Relaxed structures from a DFT study of Si on W's site at the 1/2⟨111⟩ 71° mixed dislocation in W (Im-3m)

They can include metastable forms and reference structures, such as a clean host or a free molecule. Learned potentials proposed many of the starting structures, and made any amorphous part.

The defect in the dipole's cell (SiW608), relaxed in PBEsol with the first 420 atoms held:
609
Lattice="37.532 0 -0.4553 1.2473 31.2353 0.4388 0 0 8.1959" pbc="T T T"
W 36.922 8.81 -0.157
W 33.022 10.916 -0.154
W 36.726 13.341 -0.213
W 33.29 2.059 -0.055
W 29.279 4.149 -0.1
W 21.42 4.219 -0.142
W 37.208 4.397 -0.07
W 25.363 6.362 -0.116
W 33.159 6.452 -0.11
W 17.566 6.561 -0.118
W 29.231 8.595 -0.12
W 21.526 8.669 -0.101
W 25.385 10.83 -0.106
W 17.797 11.057 -0.054
W 29.192 13.066 -0.135
W 21.614 13.177 -0.065
W 37.399 0.061 0.01
W 13.908 8.953 -0.039
W 6.756 9.249 0.12
W 10.371 11.446 0.058
W 6.653 13.708 0.131
W 2.994 11.273 0.212
W 3.523 6.744 0.343
W 3.838 2.419 0.469
W 7.911 0.322 0.568
W 7.907 4.784 0.565
W 15.943 0.062 0.672
W 11.978 2.424 0.666
W 35.546 11.012 0.735
W 35.432 15.554 0.689
W 24.043 4.155 0.781
W 31.907 4.207 0.823
W 16.131 4.413 0.751
W 27.957 6.356 0.797
W 20.171 6.474 0.792
W 35.771 6.537 0.798
W 12.288 6.76 0.789
W 24.091 8.611 0.802
W 31.803 8.641 0.783
W 16.423 8.842 0.838
W 27.934 10.818 0.79
W 20.313 10.959 0.836
W 24.13 13.098 0.822
W 31.718 13.124 0.751
W 35.968 2.169 0.872
W 12.826 11.303 0.92
W 16.62 13.393 0.892
W 16.709 17.959 0.935
W 9.076 9.259 1.008
W 9.16 13.718 0.997
W 12.926 15.843 0.955
W 9.161 18.182 1.005
W 5.337 20.39 1.029
W 12.977 20.359 0.983
W 1.452 22.523 1.033
W 9.16 22.655 1.008
W 13.052 24.835 1.013
W 5.264 24.85 1.003
W 1.271 26.945 0.972
W 9.16 27.111 1.008
W 5.193 29.272 0.968
W 13.122 29.267 1.047
W 5.451 11.428 1.072
W 1.678 13.475 1.123
W 5.385 15.907 1.051
W 1.591 18.018 1.079
W 1.912 8.925 1.174
W 2.36 4.516 1.311
W 6.277 6.861 1.318
W 2.561 0.18 1.399
W 6.558 2.53 1.437
W 37.383 29.07 1.386
W 10.575 0.283 1.526
W 37.806 20.226 1.523
W 37.581 24.701 1.46
W 14.682 2.297 1.61
W 10.719 4.663 1.593
W 34.229 13.221 1.635
W 37.92 15.684 1.569
W 26.66 4.128 1.707
W 18.784 4.309 1.671
W 34.549 4.293 1.742
W 22.768 6.404 1.702
W 30.556 6.389 1.712
W 14.949 6.658 1.708
W 26.66 8.584 1.707
W 18.968 8.748 1.732
W 34.368 8.715 1.682
W 30.483 10.849 1.685
W 22.843 10.88 1.731
W 26.659 13.057 1.709
W 11.452 9.096 1.848
W 15.3 11.17 1.795
W 19.111 13.28 1.779
W 15.421 15.735 1.838
W 7.911 11.514 1.931
W 11.654 13.638 1.864
W 7.902 15.95 1.929
W 11.69 18.141 1.892
W 15.507 20.279 1.878
W 7.886 20.421 1.924
W 4.017 22.598 1.932
W 11.729 22.629 1.912
W 7.863 24.883 1.917
W 3.912 27.032 1.891
W 11.777 27.084 1.933
W 7.839 29.327 1.903
W 4.376 9.074 2.019
W 4.16 13.613 1.998
W 4.102 18.114 1.963
W 15.78 29.173 1.978
W 0.517 11.131 2.072
W 0.861 6.637 2.158
W 35.952 31.177 2.249
W 5.245 0.282 2.342
W 1.129 2.289 2.257
W 5.096 4.655 2.27
W 9.261 2.533 2.429
W 13.256 0.18 2.469
W 17.369 2.176 2.541
W 9.531 6.867 2.54
W 36.726 13.341 2.519
W 32.94 15.429 2.542
W 36.627 17.897 2.471
W 29.279 4.149 2.632
W 21.42 4.219 2.59
W 13.451 4.529 2.555
W 25.363 6.362 2.616
W 33.159 6.452 2.622
W 17.566 6.561 2.614
W 29.231 8.595 2.612
W 21.526 8.669 2.631
W 36.922 8.81 2.575
W 25.385 10.83 2.626
W 33.022 10.916 2.578
W 29.192 13.066 2.597
W 37.399 0.061 2.742
W 33.29 2.059 2.677
W 37.208 4.397 2.662
W 13.908 8.953 2.693
W 17.797 11.057 2.678
W 21.614 13.177 2.667
W 14.137 13.515 2.74
W 17.91 15.619 2.723
W 10.371 11.446 2.79
W 10.42 15.925 2.807
W 14.206 18.062 2.78
W 6.628 18.173 2.849
W 10.435 20.409 2.82
W 6.588 22.644 2.835
W 14.294 22.57 2.815
W 2.66 24.786 2.824
W 10.456 24.877 2.831
W 6.541 27.09 2.815
W 2.529 29.18 2.769
W 10.478 29.326 2.844
W 6.756 9.249 2.852
W 2.994 11.273 2.944
W 6.653 13.708 2.863
W 2.88 15.809 2.904
W 2.798 20.323 2.869
W 14.401 27.02 2.856
W 3.523 6.744 3.075
W 3.838 2.419 3.201
W 7.911 0.322 3.3
W 7.907 4.784 3.297
W 15.943 0.062 3.404
W 11.978 2.424 3.398
W 35.432 15.554 3.421
W 24.043 4.155 3.513
W 16.131 4.413 3.483
W 27.957 6.356 3.529
W 20.171 6.474 3.524
W 35.771 6.537 3.53
W 12.288 6.76 3.521
W 24.091 8.611 3.534
W 31.803 8.641 3.515
W 27.934 10.818 3.522
W 35.546 11.012 3.467
W 31.718 13.124 3.483
W 35.968 2.169 3.604
W 31.907 4.207 3.555
W 16.423 8.842 3.57
W 20.313 10.959 3.568
W 24.13 13.098 3.554
W 16.62 13.393 3.624
W 9.076 9.259 3.741
W 12.826 11.303 3.652
W 9.16 13.718 3.729
W 12.926 15.843 3.687
W 16.709 17.959 3.667
W 9.161 18.182 3.737
W 12.977 20.359 3.715
W 9.16 22.655 3.74
W 13.052 24.835 3.745
W 5.264 24.85 3.735
W 1.271 26.945 3.704
W 9.16 27.111 3.74
W 5.193 29.272 3.7
W 5.451 11.428 3.804
W 5.385 15.907 3.783
W 1.591 18.018 3.811
W 5.337 20.39 3.761
W 1.452 22.523 3.765
W 13.122 29.267 3.779
W 1.912 8.925 3.906
W 1.678 13.475 3.855
W 2.36 4.516 4.043
W 6.277 6.861 4.05
W 2.561 0.18 4.131
W 37.383 29.07 4.118
W 6.558 2.53 4.169
W 37.581 24.701 4.192
W 10.576 0.283 4.258
W 14.682 2.297 4.342
W 10.719 4.663 4.325
W 37.92 15.684 4.301
W 37.806 20.226 4.255
W 26.66 4.128 4.439
W 18.784 4.309 4.403
W 22.768 6.404 4.434
W 30.556 6.389 4.444
W 14.949 6.658 4.44
W 26.66 8.584 4.439
W 34.368 8.715 4.414
W 30.483 10.849 4.417
W 26.659 13.057 4.441
W 34.229 13.221 4.367
W 34.549 4.293 4.474
W 18.968 8.748 4.464
W 22.843 10.88 4.463
W 15.3 11.17 4.526
W 19.111 13.28 4.511
W 11.452 9.096 4.58
W 11.655 13.638 4.596
W 15.421 15.735 4.57
W 11.69 18.141 4.624
W 15.507 20.279 4.61
W 11.729 22.629 4.644
W 7.863 24.883 4.649
W 3.912 27.032 4.623
W 7.839 29.327 4.635
W 7.911 11.514 4.663
W 4.16 13.613 4.73
W 7.902 15.95 4.661
W 4.102 18.114 4.695
W 7.886 20.421 4.656
W 4.017 22.598 4.664
W 11.777 27.084 4.665
W 15.78 29.173 4.71
W 4.376 9.074 4.751
W 0.517 11.131 4.804
W 0.861 6.637 4.89
W 1.129 2.289 4.989
W 5.096 4.655 5.002
W 35.952 31.177 4.981
W 5.245 0.282 5.074
W 13.256 0.18 5.201
W 9.261 2.533 5.161
W 36.627 17.897 5.203
W 17.369 2.176 5.273
W 21.42 4.219 5.322
W 13.451 4.529 5.287
W 25.363 6.362 5.348
W 17.566 6.561 5.346
W 9.53 6.866 5.272
W 29.231 8.595 5.344
W 36.922 8.81 5.307
W 33.022 10.916 5.31
W 29.192 13.066 5.329
W 36.726 13.341 5.251
W 32.94 15.429 5.274
W 33.29 2.059 5.409
W 29.279 4.149 5.364
W 37.207 4.397 5.394
W 33.159 6.452 5.354
W 21.526 8.669 5.363
W 13.908 8.953 5.425
W 25.385 10.83 5.358
W 17.797 11.057 5.41
W 21.614 13.177 5.399
W 37.399 0.061 5.474
W 10.371 11.446 5.522
W 14.137 13.515 5.472
W 17.91 15.619 5.455
W 10.42 15.925 5.539
W 14.206 18.062 5.511
W 14.294 22.57 5.547
W 6.541 27.09 5.547
W 2.529 29.18 5.501
W 6.756 9.249 5.584
W 6.653 13.708 5.595
W 2.88 15.809 5.636
W 6.628 18.173 5.581
W 2.798 20.323 5.601
W 10.435 20.409 5.552
W 6.588 22.644 5.567
W 2.66 24.786 5.556
W 10.456 24.877 5.563
W 14.401 27.02 5.588
W 10.478 29.326 5.576
W 2.994 11.273 5.676
W 3.523 6.744 5.807
W 3.838 2.419 5.933
W 7.911 0.322 6.032
W 7.907 4.784 6.029
W 15.943 0.062 6.136
W 11.978 2.424 6.13
W 24.043 4.155 6.245
W 16.131 4.413 6.215
W 31.803 8.641 6.246
W 35.546 11.012 6.199
W 31.718 13.124 6.215
W 35.432 15.554 6.153
W 35.968 2.169 6.336
W 31.907 4.207 6.287
W 27.957 6.356 6.261
W 20.171 6.474 6.256
W 35.771 6.537 6.262
W 12.288 6.76 6.253
W 24.091 8.611 6.266
W 16.423 8.842 6.302
W 27.934 10.818 6.254
W 20.313 10.959 6.3
W 24.13 13.098 6.286
W 12.826 11.303 6.384
W 16.62 13.393 6.356
W 12.926 15.843 6.419
W 16.709 17.959 6.399
W 12.977 20.359 6.447
W 1.271 26.945 6.436
W 5.193 29.272 6.432
W 9.076 9.26 6.472
W 5.451 11.428 6.536
W 9.16 13.718 6.46
W 5.385 15.907 6.515
W 1.591 18.018 6.543
W 9.161 18.182 6.469
W 5.337 20.39 6.493
W 1.452 22.523 6.497
W 9.16 22.655 6.472
W 13.052 24.835 6.477
W 5.264 24.85 6.467
W 9.16 27.111 6.472
W 13.122 29.267 6.511
W 1.912 8.925 6.638
W 1.678 13.475 6.587
W 2.36 4.516 6.775
W 6.277 6.861 6.782
W 2.561 0.18 6.863
W 6.558 2.53 6.901
W 37.581 24.701 6.924
W 37.383 29.07 6.85
W 10.575 0.283 6.99
W 37.92 15.684 7.033
W 37.806 20.226 6.987
W 14.682 2.297 7.074
W 18.784 4.309 7.135
W 10.719 4.663 7.057
W 34.368 8.715 7.146
W 30.483 10.849 7.149
W 34.229 13.221 7.099
W 26.66 4.128 7.171
W 34.549 4.293 7.206
W 22.768 6.404 7.166
W 30.556 6.389 7.176
W 14.949 6.658 7.172
W 26.66 8.584 7.171
W 18.968 8.748 7.196
W 22.843 10.88 7.195
W 26.659 13.057 7.173
W 19.111 13.28 7.243
W 11.452 9.096 7.312
W 15.3 11.17 7.259
W 11.654 13.638 7.328
W 15.421 15.735 7.302
W 15.507 20.279 7.342
W 7.911 11.514 7.395
W 7.902 15.95 7.393
W 4.102 18.114 7.427
W 11.69 18.141 7.356
W 7.886 20.421 7.388
W 4.017 22.598 7.396
W 11.729 22.629 7.376
W 7.863 24.883 7.381
W 3.912 27.032 7.355
W 11.777 27.084 7.397
W 15.78 29.173 7.442
W 7.839 29.327 7.367
W 4.376 9.074 7.483
W 0.517 11.131 7.536
W 4.16 13.613 7.462
W 0.861 6.637 7.622
W 1.129 2.289 7.721
W 5.096 4.655 7.734
W 35.952 31.177 7.713
W 5.245 0.282 7.806
W 13.256 0.18 7.933
W 9.261 2.532 7.893
W 36.627 17.897 7.935
W 17.369 2.176 8.005
W 13.451 4.529 8.019
W 9.531 6.866 8.004
W 32.94 15.429 8.006
W 14.137 13.515 8.204
W 17.91 15.619 8.187
W 14.206 18.062 8.244
W 2.529 29.18 8.234
W 10.42 15.925 8.271
W 6.628 18.173 8.313
W 2.798 20.323 8.333
W 10.435 20.409 8.284
W 6.588 22.644 8.299
W 14.294 22.57 8.279
W 2.66 24.786 8.288
W 10.456 24.877 8.295
W 14.401 27.02 8.32
W 6.541 27.09 8.279
W 10.478 29.326 8.308
W 2.88 15.809 8.368
W 25.342 1.909 -0.124
Si 26.256 24.388 0.223
W 22.375 26.696 0.167
W 26.571 28.684 0.307
W 22.572 31.049 0.253
W 30.575 30.957 0.377
W 30.749 26.591 0.456
W 34.694 28.953 0.459
W 35.302 20.107 0.64
W 34.965 24.602 0.556
W 20.043 2.062 0.739
W 31.656 17.631 0.712
W 31.441 22.168 0.681
W 27.979 1.911 0.815
W 27.918 15.295 0.782
W 24.168 17.605 0.842
W 27.896 19.754 0.775
W 24.325 22.118 0.847
W 20.4 15.501 0.874
W 20.513 20.06 0.915
W 16.849 22.491 0.981
W 20.864 24.574 1.009
W 17.038 26.931 1.043
W 21.147 28.934 1.111
W 25.114 26.547 1.161
W 25.251 30.944 1.198
W 29.278 28.712 1.296
W 33.26 31.062 1.318
W 29.603 24.376 1.41
W 33.47 26.726 1.406
W 33.907 22.313 1.534
W 34.14 17.764 1.589
W 30.362 19.818 1.634
W 22.701 1.967 1.671
W 30.626 1.968 1.748
W 30.434 15.336 1.66
W 26.66 17.534 1.709
W 26.725 22.082 1.65
W 22.897 15.396 1.756
W 19.199 17.843 1.819
W 22.99 19.932 1.781
W 19.389 22.393 1.872
W 23.521 24.461 1.927
W 15.649 24.766 1.922
W 19.693 26.823 1.966
W 19.882 31.174 2.045
W 23.852 28.802 2.065
W 27.959 26.463 2.177
W 27.911 30.91 2.158
W 36.148 26.842 2.33
W 31.99 28.827 2.253
W 36.43 22.427 2.414
W 32.308 24.496 2.37
W 32.82 19.968 2.496
W 25.342 1.909 2.608
W 25.402 15.318 2.635
W 29.162 17.543 2.576
W 25.451 19.809 2.641
W 29.048 22.007 2.575
W 21.683 17.718 2.7
W 21.893 22.275 2.747
W 18.02 20.18 2.766
W 18.253 24.678 2.831
W 26.32 24.397 2.922
W 22.377 26.696 2.902
W 18.456 29.061 2.908
W 26.566 28.694 3.037
W 22.571 31.05 2.985
W 30.577 30.959 3.112
W 30.748 26.591 3.19
W 34.694 28.952 3.191
W 34.965 24.602 3.288
W 31.657 17.63 3.444
W 35.302 20.107 3.372
W 31.436 22.171 3.412
W 27.979 1.912 3.546
W 20.043 2.061 3.471
W 27.918 15.295 3.515
W 27.897 19.756 3.497
W 20.4 15.502 3.605
W 24.167 17.606 3.573
W 20.516 20.062 3.645
W 24.348 22.133 3.568
W 16.849 22.491 3.713
W 20.873 24.575 3.737
W 17.038 26.931 3.775
W 21.148 28.935 3.842
W 25.112 26.561 3.889
W 25.25 30.946 3.931
W 29.269 28.702 4.025
W 29.588 24.376 4.135
W 33.468 26.725 4.137
W 33.262 31.062 4.05
W 34.14 17.764 4.321
W 33.908 22.314 4.265
W 22.701 1.967 4.404
W 30.434 15.335 4.393
W 26.662 17.532 4.441
W 30.36 19.823 4.366
W 26.719 21.998 4.417
W 30.626 1.967 4.482
W 22.896 15.394 4.487
W 22.989 19.928 4.513
W 19.199 17.842 4.552
W 19.386 22.395 4.603
W 23.538 24.466 4.669
W 15.649 24.766 4.655
W 19.695 26.821 4.698
W 23.858 28.791 4.801
W 19.881 31.174 4.778
W 27.941 26.443 4.913
W 27.913 30.907 4.891
W 31.987 28.826 4.987
W 36.43 22.427 5.146
W 32.314 24.495 5.104
W 36.148 26.842 5.062
W 32.821 19.968 5.228
W 25.343 1.908 5.34
W 29.162 17.544 5.308
W 29.047 22.007 5.316
W 25.402 15.318 5.366
W 21.683 17.716 5.432
W 25.447 19.807 5.377
W 18.02 20.18 5.497
W 21.892 22.274 5.47
W 18.251 24.679 5.563
W 22.376 26.697 5.634
W 18.456 29.06 5.639
W 26.325 24.371 5.699
W 22.572 31.049 5.716
W 26.566 28.696 5.768
W 30.577 30.96 5.841
W 30.746 26.585 5.919
W 34.694 28.952 5.922
W 34.965 24.601 6.019
W 35.302 20.107 6.104
W 31.442 22.167 6.14
W 20.043 2.062 6.203
W 27.918 15.295 6.246
W 31.657 17.63 6.176
W 27.897 19.75 6.238
W 27.979 1.911 6.279
W 20.4 15.502 6.338
W 24.168 17.603 6.305
W 24.329 22.118 6.299
W 20.513 20.059 6.377
W 16.849 22.491 6.445
W 20.871 24.575 6.471
W 17.037 26.931 6.508
W 25.13 26.536 6.633
W 21.147 28.935 6.574
W 25.25 30.945 6.664
W 29.266 28.696 6.761
W 33.262 31.063 6.783
W 29.607 24.365 6.878
W 33.47 26.726 6.87
W 33.909 22.312 6.997
W 22.701 1.966 7.136
W 30.433 15.336 7.124
W 34.14 17.764 7.053
W 30.361 19.82 7.098
W 30.627 1.968 7.214
W 22.896 15.395 7.22
W 26.66 17.533 7.174
W 22.984 19.92 7.246
W 26.701 22.077 7.172
W 19.199 17.842 7.283
W 19.387 22.392 7.334
W 23.513 24.453 7.392
W 15.649 24.766 7.387
W 19.693 26.823 7.43
W 23.853 28.797 7.528
W 19.882 31.173 7.51
W 27.96 26.448 7.637
W 27.912 30.908 7.622
W 31.988 28.825 7.716
W 32.319 24.493 7.835
W 36.148 26.842 7.794
W 36.431 22.427 7.878
W 29.162 17.543 8.04
W 32.822 19.968 7.96
W 29.063 21.983 8.033
W 25.403 15.318 8.099
W 25.449 19.814 8.102
W 21.684 17.718 8.165
W 18.02 20.18 8.229
W 21.887 22.269 8.204
W 18.254 24.678 8.294
W 18.456 29.061 8.371
